Relaxed structures from a DFT study of Mg on Ga's site at the Ga core of the 90° Shockley partial in GaAs (F-43m)

They can include metastable forms and reference structures, such as a clean host or a free molecule. Learned potentials proposed many of the starting structures, and made any amorphous part.

The defect in the dipole's cell (As288Ga287Mg, net moment 1 μB), relaxed in r2SCAN:
576
Lattice="19.6274 -19.6999 0.0151 21.968 19.6999 -0.0305 0 0 16.0337" pbc="T T T"
As 20.441 -16.829 0.03
Ga 22.726 -15.994 0.031
As 15.678 -13.543 0.024
As 22.621 -13.54 0.018
Ga 17.997 -12.719 0.023
Ga 24.897 -12.676 0.008
As 10.982 -10.266 0.03
As 17.967 -10.259 0.012
Ga 13.314 -9.429 0.007
Ga 20.284 -9.437 0.007
As 20.319 -6.979 -0.001
Ga 29.483 -6.218 0.006
Ga 8.631 -6.104 0.026
As 36.212 -3.761 0.009
As 8.578 -3.626 0.032
Ga 3.831 -2.871 0.031
As 38.206 -0.435 -0.013
Ga 1.135 0.415 0.043
Ga 35.875 0.352 -0.012
As 35.441 2.811 0.017
As 7.629 2.923 0.002
Ga 37.748 3.696 0.008
As 30.6 6.095 0.027
As 16.68 6.159 -0.012
As 23.577 6.161 -0.01
Ga 32.941 6.94 0.011
Ga 18.978 6.979 -0.014
Ga 25.911 6.974 -0.003
As 19.014 9.43 -0.005
As 25.954 9.44 -0.001
Ga 14.433 10.225 0.015
Ga 21.315 10.259 -0.009
Ga 28.284 10.264 0.014
As 21.285 12.716 -0.007
As 28.274 12.739 0.003
Ga 16.68 13.498 -0.004
Ga 23.59 13.54 -0.006
As 23.492 15.997 -0.009
Ga 18.842 16.807 -0.006
As 3.491 -0.417 0.108
Ga 8.037 0.487 0.099
Ga 30.591 3.606 0.071
As 14.401 12.66 0.056
Ga 31.805 -3.008 0.157
As 32.284 -0.657 0.557
As 12.257 -3.615 1.909
As 28.746 -0.477 1.937
As 34.685 -0.521 1.917
As 14.953 -0.382 1.938
Ga 24.309 0.423 1.917
Ga 10.98 0.676 1.901
As 16.985 -16.827 2.031
Ga 19.284 -15.993 2.033
As 19.171 -13.54 2.023
As 26.045 -13.488 2
Ga 14.469 -12.759 2.029
Ga 21.472 -12.717 2.02
As 14.466 -10.275 2.018
As 21.436 -10.263 2.009
As 28.306 -10.238 1.986
Ga 30.619 -9.488 1.994
Ga 9.816 -9.41 2.037
Ga 16.799 -9.444 2.017
Ga 23.735 -9.431 2.007
As 30.61 -7.066 1.994
As 16.839 -6.975 2.014
As 23.762 -6.981 1.998
As 9.83 -6.916 2.03
Ga 19.174 -6.156 2.005
Ga 26.065 -6.171 1.992
Ga 12.181 -6.095 1.967
As 5.055 -3.663 2.04
As 19.296 -3.696 2.001
As 26.153 -3.718 1.985
Ga 21.632 -2.861 1.986
Ga 28.457 -2.933 1.991
Ga 35.109 -2.918 2.024
Ga 14.677 -2.813 1.991
As 21.947 -0.413 1.965
Ga 17.308 0.398 1.958
Ga 39.295 0.418 1.996
As 4.249 2.875 2.019
As 17.66 2.852 1.972
As 24.624 2.869 1.972
As 10.899 3.069 1.972
Ga 34.171 3.544 2.029
Ga 19.978 3.687 1.978
Ga 27.004 3.659 1.984
Ga 6.488 3.779 2
Ga 13.241 3.803 1.961
As 20.108 6.146 1.988
As 27.083 6.131 1.993
As 34.102 6.054 2.008
As 13.247 6.229 2
Ga 29.435 6.929 2.037
Ga 8.697 7.037 1.955
Ga 15.56 6.979 1.995
Ga 22.422 6.981 1.991
As 15.574 9.418 2.013
As 22.47 9.442 1.996
As 29.461 9.42 2.017
Ga 17.865 10.245 1.999
Ga 24.788 10.269 2
As 17.83 12.693 2.001
As 24.772 12.733 2
Ga 20.118 13.525 1.997
Ga 27.093 13.569 2.008
As 20.013 15.976 1.991
Ga 22.294 16.812 1.991
As 21.989 19.269 2
Ga 32.891 -6.255 2.096
Ga 7.381 -2.794 2.068
Ga 4.701 0.436 2.081
As 31.714 2.746 2.114
As 32.862 -3.829 2.181
As 7.13 -0.323 2.223
Ga 31.02 0.361 2.352
As 11.739 -0.44 3.888
Ga 27.626 0.399 3.895
Ga 35.84 0.397 3.893
As 20.445 -16.83 4.035
Ga 22.73 -15.995 4.042
As 15.685 -13.547 4.028
As 22.619 -13.545 4.024
Ga 18.002 -12.723 4.024
Ga 24.904 -12.711 4.022
As 10.98 -10.277 4.035
As 17.974 -10.266 4.015
As 24.864 -10.268 4.009
Ga 27.156 -9.463 3.996
Ga 13.305 -9.412 4.018
Ga 20.289 -9.443 4.012
As 20.325 -6.987 4.003
As 27.158 -7.034 3.995
As 13.328 -6.924 4.002
Ga 29.468 -6.32 3.995
Ga 22.636 -6.153 3.999
Ga 15.682 -6.129 4.017
Ga 8.666 -6.04 4.042
As 29.466 -3.91 3.978
As 36.245 -3.751 4.021
As 15.776 -3.664 4.02
As 22.751 -3.7 3.988
Ga 3.802 -2.879 4.031
Ga 11.139 -2.852 3.954
Ga 18.147 -2.852 3.998
Ga 25.065 -2.876 3.984
As 3.487 -0.42 4.029
As 18.423 -0.401 3.995
As 25.325 -0.424 3.959
As 38.199 -0.43 3.995
Ga 1.156 0.417 4.01
Ga 14.074 0.415 4.025
Ga 20.799 0.418 3.974
As 28.143 2.821 4.01
As 35.442 2.841 4.022
As 14.27 2.88 3.97
As 21.122 2.867 3.977
As 7.555 3.013 4.032
Ga 16.576 3.689 3.984
Ga 23.464 3.696 3.975
Ga 37.76 3.695 4
Ga 9.804 3.888 4.029
As 16.671 6.143 3.999
As 23.582 6.158 3.989
As 9.83 6.296 3.972
Ga 32.941 6.927 4.014
Ga 12.136 7.04 4.004
Ga 18.974 6.966 3.993
Ga 25.917 6.977 3.993
As 19.008 9.418 3.998
As 25.964 9.448 4
As 12.131 9.462 4.002
Ga 14.441 10.216 4.024
Ga 21.308 10.252 4
Ga 28.296 10.283 4.013
As 21.277 12.707 4.001
As 28.301 12.769 4.009
Ga 16.693 13.505 4.012
Ga 23.58 13.531 4.001
As 23.472 15.986 3.998
Ga 18.872 16.816 3.999
As 8.675 -3.53 4.057
Ga 30.578 3.586 4.109
As 30.596 6.079 4.066
As 14.424 12.644 4.056
Ga 31.684 -3.034 4.191
Ga 8.079 0.636 4.361
As 31.177 -0.632 4.701
Ga 10.274 0.628 5.488
As 28.87 -0.614 5.735
As 34.841 -0.464 5.93
As 10.936 2.955 5.948
As 16.975 -16.83 6.041
Ga 19.279 -16.001 6.041
As 19.167 -13.547 6.031
As 26.036 -13.491 6.043
Ga 14.511 -12.717 6.031
Ga 21.469 -12.723 6.03
As 21.433 -10.268 6.018
As 14.487 -10.249 6.018
As 28.303 -10.228 6.008
Ga 30.611 -9.464 6.023
Ga 9.815 -9.415 6.038
Ga 16.818 -9.438 6.018
Ga 23.731 -9.437 6.011
As 16.857 -6.979 6.004
As 23.756 -6.989 6.004
As 30.608 -7.037 6.024
As 9.827 -6.922 6.043
Ga 19.185 -6.155 6.003
Ga 26.06 -6.19 5.999
Ga 12.175 -6.084 6.025
As 5 -3.71 6.034
As 19.309 -3.699 5.987
As 26.132 -3.747 5.993
As 12.228 -3.595 6.033
Ga 28.435 -3.014 5.961
Ga 21.641 -2.863 5.99
Ga 35.098 -2.927 6.012
Ga 7.3 -2.825 6.046
Ga 14.641 -2.798 6.04
As 21.939 -0.413 5.971
Ga 17.311 0.416 6.039
Ga 24.264 0.438 5.967
Ga 39.333 0.42 5.984
As 4.223 2.876 6.041
As 17.683 2.862 5.993
As 24.602 2.88 5.988
Ga 13.229 3.743 5.984
Ga 20.002 3.688 5.986
Ga 26.967 3.692 5.983
Ga 34.251 3.68 6.041
As 20.114 6.147 5.997
As 34.156 6.143 6.021
As 13.254 6.184 5.988
As 27.069 6.153 6.005
Ga 8.69 7.043 5.993
Ga 15.556 6.973 6.007
Ga 22.428 6.973 5.995
Ga 29.419 6.955 6.04
As 15.575 9.413 6.024
As 22.466 9.432 6.003
As 29.454 9.435 6.024
Ga 17.871 10.232 6.004
Ga 24.782 10.249 6.005
As 17.843 12.677 6.005
As 24.752 12.709 6.006
Ga 20.126 13.528 6.008
Ga 27.066 13.534 6.009
As 20.026 15.982 6.005
Ga 22.308 16.82 6.009
As 22.048 19.283 6.009
Ga 32.907 -6.27 6.073
As 32.878 -3.839 6.136
As 6.749 -0.411 6.131
Ga 4.472 0.414 6.087
As 31.919 2.812 6.131
Ga 6.474 3.77 6.057
As 14.914 -0.342 6.17
Ga 32.59 0.427 6.398
As 10.166 -0.405 7.728
Ga 10.817 -2.799 7.939
As 25.48 -0.415 7.905
Ga 27.879 0.415 7.856
Ga 35.947 0.378 7.912
As 15.683 -13.543 8.041
As 22.62 -13.537 8.038
Ga 18.004 -12.724 8.037
Ga 24.896 -12.668 8.032
As 10.98 -10.265 8.047
As 17.974 -10.266 8.024
As 24.875 -10.226 8.02
Ga 13.314 -9.434 8.025
Ga 20.289 -9.439 8.022
Ga 27.174 -9.412 8.008
As 13.358 -6.961 8.004
As 20.326 -6.98 8.01
As 27.2 -6.97 8.009
Ga 15.706 -6.157 8.008
Ga 29.507 -6.185 8.019
Ga 8.594 -6.134 8.046
Ga 22.64 -6.149 8.007
As 36.238 -3.786 8.007
As 15.832 -3.7 7.991
As 22.761 -3.69 7.995
As 29.566 -3.731 8.007
Ga 18.19 -2.874 7.997
Ga 25.079 -2.857 7.988
As 18.53 -0.429 7.977
As 38.258 -0.435 8
Ga 20.846 0.423 7.972
As 35.453 2.817 8.034
As 7.626 2.883 8.023
As 21.132 2.872 7.995
As 28.178 2.854 7.964
As 14.357 3.009 8.003
Ga 23.465 3.706 7.994
Ga 37.764 3.699 8.024
Ga 9.861 3.796 7.962
Ga 16.642 3.757 8.001
As 30.599 6.095 8.039
As 9.835 6.226 7.974
As 16.708 6.191 8.01
As 23.576 6.161 8.005
Ga 32.938 6.944 8.022
Ga 12.136 6.999 7.991
Ga 19.003 6.997 8.005
Ga 25.908 6.969 8.012
As 12.134 9.426 7.995
As 19.022 9.443 8.013
As 25.945 9.431 8.015
Ga 14.433 10.218 8.03
Ga 28.272 10.248 8.029
Ga 21.322 10.263 8.01
As 21.286 12.716 8.014
As 28.247 12.714 8.02
Ga 16.695 13.475 8.005
Ga 23.588 13.536 8.015
As 23.483 15.99 8.016
Ga 18.863 16.8 8.01
As 20.434 -16.831 8.053
Ga 22.715 -15.993 8.053
As 8.506 -3.674 8.054
Ga 3.816 -2.875 8.055
As 3.476 -0.422 8.138
Ga 1.142 0.414 8.084
Ga 7.884 0.402 8.123
Ga 30.591 3.607 8.078
As 14.409 12.654 8.068
Ga 31.884 -3.009 8.198
Ga 13.872 0.627 8.242
As 32.444 -0.622 8.696
Ga 11.65 0.627 9.337
As 34.718 -0.611 9.783
As 12.249 -3.578 9.884
As 28.763 -0.468 9.926
Ga 24.323 0.427 9.925
As 10.974 2.947 9.931
As 19.17 -13.54 10.044
As 26.042 -13.501 10.017
Ga 14.47 -12.76 10.044
Ga 21.471 -12.715 10.039
As 14.468 -10.278 10.035
As 21.437 -10.26 10.027
As 28.301 -10.238 10.003
Ga 16.804 -9.457 10.027
Ga 30.611 -9.487 10.004
Ga 23.735 -9.425 10.024
As 30.605 -7.066 10.009
As 16.85 -6.993 10.017
As 23.764 -6.974 10.014
As 9.834 -6.909 10.041
Ga 19.18 -6.162 10.015
Ga 26.068 -6.161 10.009
Ga 12.182 -6.065 9.971
As 19.311 -3.702 10.007
As 26.159 -3.707 9.997
Ga 35.111 -3.028 10.026
Ga 21.643 -2.859 9.996
Ga 28.466 -2.925 10.005
Ga 14.696 -2.823 9.973
As 15.224 -0.411 9.977
As 21.972 -0.411 9.969
Ga 17.509 0.412 10.007
Ga 39.29 0.423 10.03
As 4.237 2.87 10.039
As 17.713 2.87 10.003
As 24.627 2.874 9.989
Ga 34.155 3.559 10.031
Ga 20.016 3.702 10.005
Ga 27.005 3.663 10
Ga 6.483 3.759 9.993
Ga 13.22 3.834 9.987
As 27.084 6.134 10.01
As 34.099 6.062 10.02
As 20.124 6.157 10.01
As 13.272 6.251 10.008
Ga 8.691 7.036 9.965
Ga 15.578 6.996 10.016
Ga 22.434 6.986 10.012
As 15.584 9.429 10.03
As 22.472 9.444 10.017
As 29.462 9.424 10.032
Ga 17.874 10.251 10.02
Ga 24.788 10.265 10.02
As 17.835 12.697 10.025
As 24.766 12.726 10.022
Ga 20.122 13.527 10.02
Ga 27.083 13.557 10.029
As 20.014 15.979 10.019
Ga 22.296 16.814 10.02
As 21.99 19.272 10.045
As 16.987 -16.825 10.053
Ga 19.288 -15.992 10.057
Ga 9.818 -9.403 10.053
Ga 32.895 -6.296 10.114
As 5.033 -3.68 10.063
Ga 7.35 -2.809 10.102
Ga 4.656 0.425 10.126
As 31.701 2.766 10.134
Ga 29.434 6.935 10.05
As 32.858 -3.871 10.225
As 7.032 -0.353 10.265
Ga 31.021 0.384 10.404
As 11.803 -0.369 11.647
Ga 11.2 -2.756 11.944
Ga 27.639 0.397 11.904
Ga 9.849 3.843 11.936
As 15.674 -13.553 12.046
As 22.618 -13.545 12.045
Ga 17.995 -12.727 12.044
Ga 24.903 -12.712 12.031
As 17.969 -10.268 12.035
As 24.861 -10.269 12.025
Ga 27.154 -9.465 12.012
Ga 13.305 -9.405 12.029
Ga 20.285 -9.444 12.029
As 20.323 -6.986 12.021
As 27.152 -7.035 12.012
As 13.331 -6.916 12.004
Ga 29.464 -6.327 12.014
Ga 22.633 -6.15 12.015
Ga 15.694 -6.149 12.013
As 29.454 -3.915 11.994
As 15.806 -3.696 11.995
As 22.749 -3.695 12.004
Ga 18.173 -2.862 12.007
Ga 25.063 -2.87 11.997
As 18.544 -0.419 12.038
As 25.331 -0.418 11.974
As 38.083 -0.433 11.967
Ga 14.122 0.376 11.969
Ga 20.879 0.419 12.005
Ga 35.689 0.401 11.952
As 28.142 2.823 12.028
As 35.414 2.848 12.026
As 14.285 2.867 11.964
As 21.142 2.872 12.008
As 7.58 3.002 12.021
Ga 16.577 3.688 12
Ga 23.477 3.701 12.001
Ga 37.752 3.688 12.016
As 16.68 6.144 12.016
As 23.591 6.163 12.011
As 9.842 6.264 11.957
Ga 32.939 6.931 12.033
Ga 18.979 6.969 12.013
Ga 25.924 6.981 12.014
Ga 12.133 7.051 11.996
As 19.011 9.422 12.021
As 12.126 9.469 12.01
As 25.971 9.452 12.019
Ga 14.442 10.207 12.041
Ga 21.311 10.254 12.021
Ga 28.303 10.291 12.03
As 21.278 12.71 12.025
As 28.314 12.777 12.025
Ga 16.688 13.497 12.037
Ga 23.581 13.532 12.024
As 23.474 15.988 12.025
Ga 18.85 16.816 12.015
As 20.447 -16.83 12.061
Ga 22.732 -15.996 12.058
As 10.981 -10.273 12.051
Ga 8.682 -6.02 12.053
As 36.229 -3.755 12.062
As 8.717 -3.508 12.057
Ga 3.806 -2.88 12.06
As 3.495 -0.421 12.099
Ga 1.156 0.417 12.063
Ga 30.567 3.608 12.131
As 30.591 6.094 12.082
As 14.423 12.631 12.081
Ga 31.669 -3.044 12.221
Ga 8.074 0.616 12.325
As 31.139 -0.639 12.695
Ga 10.359 0.708 13.259
As 28.851 -0.63 13.756
As 10.955 2.997 13.922
Ga 14.505 -12.715 14.05
Ga 21.463 -12.725 14.047
As 21.427 -10.27 14.037
As 14.484 -10.245 14.032
As 28.305 -10.245 14.016
Ga 30.61 -9.472 14.037
Ga 16.814 -9.433 14.037
Ga 23.725 -9.441 14.026
As 16.851 -6.973 14.024
As 23.747 -6.992 14.021
As 30.599 -7.049 14.042
Ga 19.182 -6.156 14.023
Ga 26.051 -6.198 14.017
Ga 12.187 -6.067 14.028
As 26.113 -3.753 14.008
As 19.308 -3.7 14.014
As 12.263 -3.578 14.021
Ga 28.414 -3.032 13.981
Ga 21.642 -2.863 14.013
Ga 35.06 -2.92 14.05
Ga 14.693 -2.829 14.005
As 34.751 -0.463 14
As 15.018 -0.412 14.04
As 21.959 -0.415 14.022
Ga 17.356 0.401 14.024
Ga 24.283 0.435 14.002
Ga 39.244 0.413 13.991
As 17.669 2.856 14.014
As 24.608 2.88 14.014
Ga 19.989 3.686 14.01
Ga 26.971 3.691 14.008
Ga 6.494 3.776 14.035
Ga 13.252 3.782 13.967
As 20.113 6.146 14.017
As 34.152 6.141 14.037
As 13.254 6.214 13.98
As 27.074 6.154 14.025
Ga 8.705 7.023 13.981
Ga 15.56 6.98 14.018
Ga 22.429 6.975 14.015
As 15.577 9.417 14.044
As 22.47 9.434 14.022
As 29.459 9.443 14.042
Ga 17.869 10.24 14.025
Ga 24.788 10.256 14.023
As 17.837 12.685 14.033
As 24.765 12.717 14.024
Ga 20.118 13.535 14.025
Ga 27.084 13.545 14.024
As 20.012 15.991 14.024
Ga 22.296 16.824 14.025
As 21.985 19.282 14.018
As 16.962 -16.83 14.056
Ga 19.272 -16.003 14.058
As 19.159 -13.548 14.052
As 26.045 -13.49 14.05
Ga 9.821 -9.407 14.056
As 9.841 -6.911 14.053
Ga 32.896 -6.28 14.092
As 5.034 -3.696 14.052
Ga 7.354 -2.835 14.052
Ga 4.55 0.426 14.133
As 31.896 2.828 14.14
As 4.246 2.878 14.054
Ga 34.231 3.675 14.067
Ga 29.421 6.963 14.064
As 32.852 -3.857 14.161
As 6.873 -0.406 14.188
Ga 32.467 0.431 14.42
As 10.655 -0.31 15.742
As 25.487 -0.422 15.939
Ga 27.888 0.408 15.891
Mg 13.562 0.477 15.93
Ga 9.855 3.822 15.931
As 24.87 -10.237 16.033
Ga 27.17 -9.436 16.019
As 13.356 -6.954 16.017
As 27.181 -6.998 16.023
Ga 22.635 -6.152 16.028
Ga 15.703 -6.143 16.033
As 29.518 -3.78 16.022
As 15.816 -3.687 16.023
As 22.754 -3.693 16.02
Ga 18.174 -2.873 16.02
Ga 25.074 -2.863 16.012
Ga 10.927 -2.792 15.986
As 18.484 -0.426 16.02
Ga 20.815 0.418 16.009
As 28.181 2.849 15.987
As 14.26 2.945 15.992
As 21.12 2.867 16.015
Ga 16.553 3.713 16.009
Ga 23.458 3.704 16.015
As 9.845 6.243 15.986
Ga 12.149 7.001 16
As 12.136 9.427 16.014
